Relaxed structures from a DFT study of SiH2OH adsorbed on Ru(10-11)

They can include metastable forms and reference structures, such as a clean host or a free molecule. Learned potentials proposed many of the starting structures, and made any amorphous part.

A slab (H3ORu56Si), relaxed in rev-vdW-DF2 with the first 28 atoms held:
61
Lattice="9.7555 0 0 -4.8777 9.4871 0 0 0 22.5" pbc="T T F"
Ru 3.493 0 6
Ru 8.371 1.355 6
Ru 3.493 2.711 6
Ru -1.385 4.066 6
Ru 3.493 5.421 6
Ru -1.385 6.777 6
Ru 3.493 8.132 6
Ru 0.866 0 6.343
Ru 5.743 1.355 6.343
Ru 0.866 2.711 6.343
Ru 5.744 4.066 6.343
Ru 0.866 5.421 6.343
Ru 5.744 6.777 6.343
Ru 0.866 8.132 6.343
Ru 7.241 0 8.058
Ru 2.363 1.355 8.058
Ru 7.241 2.711 8.058
Ru 2.363 4.066 8.058
Ru -2.515 5.421 8.058
Ru 2.363 6.777 8.058
Ru -2.515 8.132 8.058
Ru 4.614 0 8.401
Ru -0.264 1.355 8.401
Ru 4.614 2.711 8.401
Ru -0.264 4.066 8.401
Ru 4.614 5.421 8.401
Ru -0.264 6.777 8.401
Ru 4.614 8.132 8.401
Ru 1.221 0.015 10.15
Ru 6.107 1.36 10.152
Ru 1.224 2.716 10.153
Ru 6.099 4.074 10.153
Ru 1.219 5.433 10.152
Ru 6.112 6.777 10.16
Ru 1.233 8.142 10.152
Ru 8.372 0.014 10.48
Ru 3.487 1.371 10.475
Ru -1.399 2.722 10.488
Ru 3.469 4.073 10.491
Ru -1.402 5.432 10.5
Ru 3.491 6.781 10.48
Ru -1.41 8.138 10.501
Ru 5.021 0.01 12.145
Ru 5.017 2.712 12.145
Ru 5.005 5.407 12.142
Ru 0.142 6.782 12.145
Ru 4.996 8.14 12.15
Ru 0.121 1.379 12.151
Ru 0.141 4.078 12.153
Ru 7.224 1.353 12.426
Ru 2.345 2.747 12.424
Ru 7.22 4.048 12.423
Ru 2.349 5.439 12.427
Ru 2.338 8.14 12.425
Ru 2.415 0.072 12.511
Ru -2.484 6.723 12.479
H 2.542 0.04 14.236
Si -3.729 8.484 14.248
O -2.798 7.068 14.684
H 6.447 6.318 15.044
H -4.324 8.956 15.537

A slab (H3ORu56Si), relaxed in rev-vdW-DF2 with the first 28 atoms held:
61
Lattice="9.7555 0 0 -4.8777 9.4871 0 0 0 22.5" pbc="T T F"
Ru 3.493 0 6
Ru 8.371 1.355 6
Ru 3.493 2.711 6
Ru -1.385 4.066 6
Ru 3.493 5.421 6
Ru -1.385 6.777 6
Ru 3.493 8.132 6
Ru 0.866 0 6.343
Ru 5.743 1.355 6.343
Ru 0.866 2.711 6.343
Ru 5.744 4.066 6.343
Ru 0.866 5.421 6.343
Ru 5.744 6.777 6.343
Ru 0.866 8.132 6.343
Ru 7.241 0 8.058
Ru 2.363 1.355 8.058
Ru 7.241 2.711 8.058
Ru 2.363 4.066 8.058
Ru -2.515 5.421 8.058
Ru 2.363 6.777 8.058
Ru -2.515 8.132 8.058
Ru 4.614 0 8.401
Ru -0.264 1.355 8.401
Ru 4.614 2.711 8.401
Ru -0.264 4.066 8.401
Ru 4.614 5.421 8.401
Ru -0.264 6.777 8.401
Ru 4.614 8.132 8.401
Ru 6.1 1.355 10.144
Ru 1.228 2.721 10.149
Ru 6.094 4.069 10.147
Ru 1.233 5.426 10.148
Ru 1.213 0.014 10.151
Ru 6.106 6.786 10.153
Ru 1.22 8.134 10.153
Ru 8.353 0.011 10.495
Ru 3.467 1.351 10.479
Ru 8.35 2.713 10.487
Ru 3.509 4.077 10.488
Ru -1.408 5.426 10.486
Ru 3.481 6.785 10.483
Ru -1.402 8.131 10.494
Ru 0.131 1.361 12.15
Ru 0.155 4.075 12.147
Ru 0.129 6.776 12.142
Ru 0.132 9.471 12.148
Ru 4.972 2.688 12.156
Ru 4.989 5.429 12.211
Ru 5 8.169 12.159
Ru 2.351 0.036 12.422
Ru 7.225 1.313 12.424
Ru 2.321 2.72 12.428
Ru 2.321 5.433 12.429
Ru -2.493 6.831 12.443
Ru 2.333 8.126 12.428
Ru 7.355 4.05 12.514
H 5.475 6.796 13.353
Si 5.564 3.978 14.027
H 7.381 4.102 14.217
O 5.356 4 15.656
H 4.442 3.945 15.981

A slab (H3ORu56Si), relaxed in rev-vdW-DF2 with the first 28 atoms held:
61
Lattice="9.7555 0 0 -4.8777 9.4871 0 0 0 22.5" pbc="T T F"
Ru 3.493 0 6
Ru 8.371 1.355 6
Ru 3.493 2.711 6
Ru -1.385 4.066 6
Ru 3.493 5.421 6
Ru -1.385 6.777 6
Ru 3.493 8.132 6
Ru 0.866 0 6.343
Ru 5.743 1.355 6.343
Ru 0.866 2.711 6.343
Ru 5.744 4.066 6.343
Ru 0.866 5.421 6.343
Ru 5.744 6.777 6.343
Ru 0.866 8.132 6.343
Ru 7.241 0 8.058
Ru 2.363 1.355 8.058
Ru 7.241 2.711 8.058
Ru 2.363 4.066 8.058
Ru -2.515 5.421 8.058
Ru 2.363 6.777 8.058
Ru -2.515 8.132 8.058
Ru 4.614 0 8.401
Ru -0.264 1.355 8.401
Ru 4.614 2.711 8.401
Ru -0.264 4.066 8.401
Ru 4.614 5.421 8.401
Ru -0.264 6.777 8.401
Ru 4.614 8.132 8.401
Ru 1.224 0.008 10.145
Ru 1.219 2.718 10.149
Ru 1.229 5.417 10.131
Ru 6.1 1.365 10.152
Ru 6.091 4.076 10.158
Ru 6.103 6.786 10.15
Ru 1.229 8.138 10.167
Ru 8.337 0 10.494
Ru 3.477 1.358 10.488
Ru 8.345 2.711 10.493
Ru 3.482 4.076 10.495
Ru -1.409 5.429 10.477
Ru 3.467 6.788 10.495
Ru -1.38 8.15 10.487
Ru 0.132 1.363 12.146
Ru 5.009 2.739 12.149
Ru 0.129 4.058 12.143
Ru 5.023 8.138 12.142
Ru 4.999 0.036 12.226
Ru 5.004 5.435 12.156
Ru 0.11 6.771 12.152
Ru 2.307 0.016 12.424
Ru 7.254 1.42 12.428
Ru 2.33 2.713 12.425
Ru 7.224 4.091 12.428
Ru 2.346 5.386 12.417
Ru -2.55 6.781 12.432
Ru 2.445 8.131 12.485
H 4.888 0.369 13.88
Si 0.222 8.042 14.122
O 1.881 8.216 14.664
H 2.269 7.479 15.171
H -0.565 7.993 15.394

A slab (H3ORu56Si), relaxed in rev-vdW-DF2 with the first 28 atoms held:
61
Lattice="9.7555 0 0 -4.8777 9.4871 0 0 0 22.5" pbc="T T F"
Ru 3.493 0 6
Ru 8.371 1.355 6
Ru 3.493 2.711 6
Ru -1.385 4.066 6
Ru 3.493 5.421 6
Ru -1.385 6.777 6
Ru 3.493 8.132 6
Ru 0.866 0 6.343
Ru 5.743 1.355 6.343
Ru 0.866 2.711 6.343
Ru 5.744 4.066 6.343
Ru 0.866 5.421 6.343
Ru 5.744 6.777 6.343
Ru 0.866 8.132 6.343
Ru 7.241 0 8.058
Ru 2.363 1.355 8.058
Ru 7.241 2.711 8.058
Ru 2.363 4.066 8.058
Ru -2.515 5.421 8.058
Ru 2.363 6.777 8.058
Ru -2.515 8.132 8.058
Ru 4.614 0 8.401
Ru -0.264 1.355 8.401
Ru 4.614 2.711 8.401
Ru -0.264 4.066 8.401
Ru 4.614 5.421 8.401
Ru -0.264 6.777 8.401
Ru 4.614 8.132 8.401
Ru 1.221 0.015 10.146
Ru 6.095 6.775 10.134
Ru 6.105 1.357 10.154
Ru 1.225 2.715 10.156
Ru 6.104 4.076 10.156
Ru 1.228 5.436 10.154
Ru 1.232 8.139 10.155
Ru 8.374 0.009 10.482
Ru 3.484 1.364 10.478
Ru 8.353 2.719 10.49
Ru 3.474 4.071 10.493
Ru -1.392 5.421 10.476
Ru 3.497 6.778 10.483
Ru -1.416 8.134 10.504
Ru 5.024 0.008 12.145
Ru 0.126 1.384 12.149
Ru 5.024 2.709 12.142
Ru 0.144 4.079 12.145
Ru 5.008 5.408 12.148
Ru 0.142 6.775 12.146
Ru 5 8.14 12.146
Ru 7.231 1.349 12.429
Ru 2.348 2.748 12.425
Ru 7.229 4.043 12.428
Ru 2.357 5.44 12.429
Ru 2.343 8.139 12.425
Ru 2.417 0.085 12.529
Ru -2.458 6.706 12.533
Si -3.49 8.142 14.127
H 2.489 0.048 14.245
H -2.268 6.736 14.21
O -3.834 8.183 15.734
H 5.259 7.55 16.055

A slab (H3ORu56Si), relaxed in rev-vdW-DF2 with the first 28 atoms held:
61
Lattice="9.7555 0 0 -4.8777 9.4871 0 0 0 22.5" pbc="T T F"
Ru 3.493 0 6
Ru 8.371 1.355 6
Ru 3.493 2.711 6
Ru -1.385 4.066 6
Ru 3.493 5.421 6
Ru -1.385 6.777 6
Ru 3.493 8.132 6
Ru 0.866 0 6.343
Ru 5.743 1.355 6.343
Ru 0.866 2.711 6.343
Ru 5.744 4.066 6.343
Ru 0.866 5.421 6.343
Ru 5.744 6.777 6.343
Ru 0.866 8.132 6.343
Ru 7.241 0 8.058
Ru 2.363 1.355 8.058
Ru 7.241 2.711 8.058
Ru 2.363 4.066 8.058
Ru -2.515 5.421 8.058
Ru 2.363 6.777 8.058
Ru -2.515 8.132 8.058
Ru 4.614 0 8.401
Ru -0.264 1.355 8.401
Ru 4.614 2.711 8.401
Ru -0.264 4.066 8.401
Ru 4.614 5.421 8.401
Ru -0.264 6.777 8.401
Ru 4.614 8.132 8.401
Ru 6.109 6.795 10.134
Ru 1.221 0.008 10.151
Ru 6.097 1.37 10.161
Ru 1.228 2.719 10.153
Ru 6.09 4.068 10.162
Ru 1.228 5.424 10.152
Ru 1.216 8.136 10.156
Ru 8.345 0.005 10.487
Ru 3.485 1.364 10.497
Ru 8.353 2.707 10.478
Ru 3.499 4.056 10.496
Ru -1.411 5.424 10.486
Ru 3.476 6.778 10.476
Ru -1.399 8.128 10.497
Ru 0.139 1.355 12.143
Ru 0.141 4.066 12.147
Ru 0.128 6.776 12.149
Ru 5.003 8.151 12.142
Ru 0.139 9.481 12.148
Ru 4.994 2.69 12.198
Ru 4.985 5.44 12.154
Ru 2.34 0.002 12.424
Ru 7.249 1.321 12.423
Ru 2.321 2.715 12.426
Ru 2.33 5.429 12.424
Ru -2.528 6.823 12.424
Ru 2.347 8.125 12.43
Ru 7.314 4.052 12.518
H 7.307 3.949 14.238
Si 5.64 4.528 14.211
O 4.773 3.031 14.446
H 5.203 2.319 14.959
H 5.728 5.136 15.575

A slab (H3ORu56Si), relaxed in rev-vdW-DF2 with the first 28 atoms held:
61
Lattice="9.7555 0 0 -4.8777 9.4871 0 0 0 22.5" pbc="T T F"
Ru 3.493 0 6
Ru 8.371 1.355 6
Ru 3.493 2.711 6
Ru -1.385 4.066 6
Ru 3.493 5.421 6
Ru -1.385 6.777 6
Ru 3.493 8.132 6
Ru 0.866 0 6.343
Ru 5.743 1.355 6.343
Ru 0.866 2.711 6.343
Ru 5.744 4.066 6.343
Ru 0.866 5.421 6.343
Ru 5.744 6.777 6.343
Ru 0.866 8.132 6.343
Ru 7.241 0 8.058
Ru 2.363 1.355 8.058
Ru 7.241 2.711 8.058
Ru 2.363 4.066 8.058
Ru -2.515 5.421 8.058
Ru 2.363 6.777 8.058
Ru -2.515 8.132 8.058
Ru 4.614 0 8.401
Ru -0.264 1.355 8.401
Ru 4.614 2.711 8.401
Ru -0.264 4.066 8.401
Ru 4.614 5.421 8.401
Ru -0.264 6.777 8.401
Ru 4.614 8.132 8.401
Ru 1.222 -0.001 10.143
Ru 6.106 1.366 10.149
Ru 1.216 2.715 10.148
Ru 6.11 4.071 10.149
Ru 1.228 5.431 10.153
Ru 6.098 6.779 10.153
Ru 1.214 8.146 10.151
Ru 3.472 1.357 10.486
Ru -1.369 2.722 10.488
Ru 3.469 4.07 10.487
Ru -1.396 5.43 10.483
Ru 3.475 6.776 10.494
Ru -1.402 8.143 10.495
Ru 3.467 9.483 10.479
Ru 5.033 2.719 12.146
Ru 5.007 5.422 12.142
Ru 5.01 8.117 12.148
Ru 5.009 0.007 12.15
Ru 0.094 1.333 12.156
Ru 0.111 4.074 12.212
Ru 0.122 6.815 12.159
Ru 7.199 1.365 12.428
Ru 7.198 4.078 12.428
Ru 2.384 5.476 12.442
Ru -2.545 6.771 12.428
Ru 2.352 8.169 12.423
Ru -2.531 9.447 12.424
Ru 2.478 2.694 12.515
H 0.595 5.443 13.352
Si 0.689 2.624 14.029
H 2.507 2.734 14.218
O 0.48 2.648 15.658
H -0.434 2.594 15.983
